Relaxed surfaces of RbTi3N4 (P21/m)

Miller indices refer to the conventional cell with roughly a = 5.2 Å, b = 6.0 Å, c = 15.1 Å, beta = 100.0°. A slab's termination, or an adsorbate's site, needn't be the most stable one. Unless it was free, the lattice is the bulk crystal's, which may come from another functional.

A (001) slab (16 N, 4 Rb and 12 Ti atoms), relaxed in r2SCAN:
32
Lattice="5.2141 0 0 0 6.0207 0 0 0 27.5139" pbc="T T F"
Rb 4.992 1.505 7.993
Rb 2.743 4.516 8.024
N 3.789 0.006 10.264
N 1.175 1.505 10.307
N 3.789 3.005 10.264
N 1.19 4.516 10.27
Ti 4.664 4.516 11.115
Ti 2.05 0.01 11.151
Ti 4.651 1.505 11.24
Ti 2.05 3 11.151
N 2.917 1.505 12.56
N 0.308 3.014 12.56
N 2.925 4.516 12.57
N 0.308 6.017 12.56
Ti 1.155 4.516 13.734
Ti 3.787 0 13.757
Ti 1.205 1.505 13.78
Ti 3.787 3.01 13.757
N 4.649 1.505 14.944
N 2.052 0.004 14.954
N 2.052 3.007 14.954
N 4.657 4.516 14.954
Ti 2.923 4.516 16.274
Ti 2.91 1.505 16.399
Ti 0.31 3.02 16.363
Ti 0.31 6.011 16.363
N 1.17 1.505 17.244
N 1.185 4.516 17.207
N 3.785 3.016 17.25
N 3.785 6.015 17.25
Rb 4.831 1.505 19.49
Rb 2.582 4.516 19.521
